Relaxed structures: NaYAsBr

Biaxial strain was applied to NaYAsBr in the (001) plane. Positive strain is tensile. Indices refer to the conventional cell of the ordered crystal (P4/mmm). The atoms and the rest of the lattice relaxed, so that the only stress is the imposed one.

NaYAsBr (P4/mmm), relaxed in r2SCAN (GPAW):
{"group": "P4/mmm", "cell": {"a": 4.079, "c": 6.052}, "sites": [["As", "1c", 0.5, 0.5, 0], ["Br", "1b", 0, 0, 0.5], ["Na", "1d", 0.5, 0.5, 0.5], ["Y", "1a", 0, 0, 0]]}

NaYAsBr (P4/mmm), relaxed in optB88-vdW (SIESTA):
{"group": "P4/mmm", "cell": {"a": 4.088, "c": 6.058}, "sites": [["As", "1c", 0.5, 0.5, 0], ["Br", "1b", 0, 0, 0.5], ["Na", "1d", 0.5, 0.5, 0.5], ["Y", "1a", 0, 0, 0]]}

NaYAsBr (P4/mmm), -1% biaxial strain in the (001) plane, relaxed in PBEsol (VASP):
{"group": "P4/mmm", "cell": {"a": 4.003, "c": 5.995}, "sites": [["As", "1c", 0.5, 0.5, 0], ["Br", "1b", 0, 0, 0.5], ["Na", "1d", 0.5, 0.5, 0.5], ["Y", "1a", 0, 0, 0]]}

NaYAsBr (P4/mmm), -1% biaxial strain in the (001) plane, relaxed in optB88-vdW (SIESTA):
{"group": "P4/mmm", "cell": {"a": 4.047, "c": 6.079}, "sites": [["As", "1c", 0.5, 0.5, 0], ["Br", "1b", 0, 0, 0.5], ["Na", "1d", 0.5, 0.5, 0.5], ["Y", "1a", 0, 0, 0]]}

NaYAsBr (P4/mmm), -2% biaxial strain in the (001) plane, relaxed in PBEsol (VASP):
{"group": "P4/mmm", "cell": {"a": 3.963, "c": 6.015}, "sites": [["As", "1c", 0.5, 0.5, 0], ["Br", "1b", 0, 0, 0.5], ["Na", "1d", 0.5, 0.5, 0.5], ["Y", "1a", 0, 0, 0]]}

NaYAsBr (P4/mmm), -2% biaxial strain in the (001) plane, relaxed in optB88-vdW (SIESTA):
{"group": "P4/mmm", "cell": {"a": 4.006, "c": 6.099}, "sites": [["As", "1c", 0.5, 0.5, 0], ["Br", "1b", 0, 0, 0.5], ["Na", "1d", 0.5, 0.5, 0.5], ["Y", "1a", 0, 0, 0]]}

NaYAsBr (P4/mmm), -3% biaxial strain in the (001) plane, relaxed in PBEsol (VASP):
{"group": "P4/mmm", "cell": {"a": 3.922, "c": 6.036}, "sites": [["As", "1c", 0.5, 0.5, 0], ["Br", "1b", 0, 0, 0.5], ["Na", "1d", 0.5, 0.5, 0.5], ["Y", "1a", 0, 0, 0]]}

NaYAsBr (P4/mmm), -3% biaxial strain in the (001) plane, relaxed in r2SCAN (GPAW):
{"group": "P4/mmm", "cell": {"a": 3.957, "c": 6.12}, "sites": [["As", "1c", 0.5, 0.5, 0], ["Br", "1b", 0, 0, 0.5], ["Na", "1d", 0.5, 0.5, 0.5], ["Y", "1a", 0, 0, 0]]}

NaYAsBr (P4/mmm), -3% biaxial strain in the (001) plane, relaxed in optB88-vdW (SIESTA):
{"group": "P4/mmm", "cell": {"a": 3.965, "c": 6.118}, "sites": [["As", "1c", 0.5, 0.5, 0], ["Br", "1b", 0, 0, 0.5], ["Na", "1d", 0.5, 0.5, 0.5], ["Y", "1a", 0, 0, 0]]}

NaYAsBr (P4/mmm), -3% biaxial strain in the (001) plane, other dimensions held, relaxed in PBEsol (VASP):
{"group": "P4/mmm", "cell": {"a": 3.922, "c": 5.974}, "sites": [["As", "1c", 0.5, 0.5, 0], ["Br", "1b", 0, 0, 0.5], ["Na", "1d", 0.5, 0.5, 0.5], ["Y", "1a", 0, 0, 0]]}

NaYAsBr (P4/mmm), -3% biaxial strain in the (001) plane, other dimensions held, relaxed in optB88-vdW (SIESTA):
{"group": "P4/mmm", "cell": {"a": 3.965, "c": 6.057}, "sites": [["As", "1c", 0.5, 0.5, 0], ["Br", "1b", 0, 0, 0.5], ["Na", "1d", 0.5, 0.5, 0.5], ["Y", "1a", 0, 0, 0]]}
